Relaxed crystal structures

CoBe2Al4 (Cmcm), relaxed in r2SCAN:
{"group": "Cmcm", "cell": {"a": 7.087, "b": 5.964, "c": 8.443}, "sites": [["Co", "4c", 0, 0.0502, 0.25], ["Al", "8e", 0.1807, 0, 0], ["Be", "8f", 0, 0.3765, 0.1107], ["Al", "8g", 0.187, 0.7145, 0.25]]}

RhBe2Al4 (Cmcm), relaxed in r2SCAN:
{"group": "Cmcm", "cell": {"a": 7.278, "b": 6.151, "c": 8.581}, "sites": [["Rh", "4c", 0, 0.0536, 0.25], ["Al", "8e", 0.1861, 0, 0], ["Be", "8f", 0, 0.3889, 0.1099], ["Al", "8g", 0.1823, 0.7091, 0.25]]}

CoBe2Al4 (Cmcm), relaxed in r2SCAN:
{"group": "Cmcm", "cell": {"a": 7.197, "b": 6.071, "c": 8.463}, "sites": [["Co", "4c", 0, 0.0296, 0.25], ["Al", "8e", 0.1789, 0, 0], ["Al", "8f", 0, 0.3601, 0.106], ["Be", "8g", 0.175, 0.7115, 0.25]]}

FeBe2Al4 (Cmcm), relaxed in r2SCAN:
{"group": "Cmcm", "cell": {"a": 7.105, "b": 6.007, "c": 8.44}, "sites": [["Fe", "4c", 0, 0.0553, 0.25], ["Al", "8e", 0.1775, 0, 0], ["Be", "8f", 0, 0.3798, 0.1108], ["Al", "8g", 0.1869, 0.7178, 0.25]]}

NiBe2Al4 (Cmcm), relaxed in r2SCAN:
{"group": "Cmcm", "cell": {"a": 7.147, "b": 5.911, "c": 8.538}, "sites": [["Ni", "4c", 0, 0.052, 0.25], ["Al", "8e", 0.1852, 0, 0], ["Be", "8f", 0, 0.3838, 0.1136], ["Al", "8g", 0.1873, 0.7137, 0.25]]}

MnBe2Al4 (Cmcm), relaxed in r2SCAN:
{"group": "Cmcm", "cell": {"a": 7.221, "b": 6.04, "c": 8.599}, "sites": [["Mn", "4c", 0, 0.056, 0.25], ["Al", "8e", 0.1784, 0, 0], ["Be", "8f", 0, 0.3766, 0.1065], ["Al", "8g", 0.1915, 0.7223, 0.25]]}

Li2NiAl4 (Cmcm), relaxed in r2SCAN:
{"group": "Cmcm", "cell": {"a": 7.689, "b": 6.599, "c": 8.367}, "sites": [["Ni", "4c", 0, 0.0494, 0.25], ["Al", "8e", 0.173, 0, 0], ["Al", "8f", 0, 0.3437, 0.0911], ["Li", "8g", 0.179, 0.707, 0.25]]}

CrAl4Si2 (Cmcm), relaxed in r2SCAN:
{"group": "Cmcm", "cell": {"a": 7.462, "b": 6.149, "c": 8.957}, "sites": [["Cr", "4c", 0, 0.0722, 0.25], ["Al", "8e", 0.1749, 0, 0], ["Si", "8f", 0, 0.3931, 0.1088], ["Al", "8g", 0.1814, 0.7285, 0.25]]}

FeBe2Al4 (Cmmm), relaxed in r2SCAN:
{"group": "Cmmm", "cell": {"a": 5.997, "b": 7.67, "c": 3.88}, "sites": [["Fe", "2a", 0, 0, 0], ["Be", "4j", 0, 0.2149, 0.5], ["Al", "4e", 0.25, 0.25, 0], ["Al", "4h", 0.2794, 0, 0.5]]}

CoBe2Al4 (Cmcm), relaxed in r2SCAN:
{"group": "Cmcm", "cell": {"a": 7.097, "b": 6.131, "c": 8.013}, "sites": [["Co", "4c", 0, 0.0149, 0.25], ["Be", "8e", 0.1729, 0, 0], ["Al", "8f", 0, 0.3254, 0.0774], ["Al", "8g", 0.1874, 0.6835, 0.25]]}

NiBe2Al4 (Cmcm), relaxed in PBEsol:
{"group": "Cmcm", "cell": {"a": 7.013, "b": 6.289, "c": 8.018}, "sites": [["Ni", "4c", 0, 0.0127, 0.25], ["Be", "8e", 0.1766, 0, 0], ["Al", "8f", 0, 0.3272, 0.0771], ["Al", "8g", 0.1852, 0.679, 0.25]]}

RuBe2Al4 (Cmmm), relaxed in PBEsol:
{"group": "Cmmm", "cell": {"a": 6.112, "b": 7.832, "c": 3.944}, "sites": [["Ru", "2a", 0, 0, 0], ["Be", "4j", 0, 0.2146, 0.5], ["Al", "4e", 0.25, 0.25, 0], ["Al", "4h", 0.2864, 0, 0.5]]}

CuBe2Al4 (Cmcm), relaxed in r2SCAN:
{"group": "Cmcm", "cell": {"a": 7.061, "b": 6.544, "c": 7.943}, "sites": [["Cu", "4c", 0, 0.0021, 0.25], ["Be", "8e", 0.1804, 0, 0], ["Al", "8f", 0, 0.3279, 0.0757], ["Al", "8g", 0.1847, 0.673, 0.25]]}

NiBe2Al4 (Cmcm), relaxed in r2SCAN:
{"group": "Cmcm", "cell": {"a": 7.022, "b": 6.271, "c": 8.005}, "sites": [["Ni", "4c", 0, 0.0127, 0.25], ["Be", "8e", 0.1776, 0, 0], ["Al", "8f", 0, 0.3268, 0.0768], ["Al", "8g", 0.1854, 0.6792, 0.25]]}
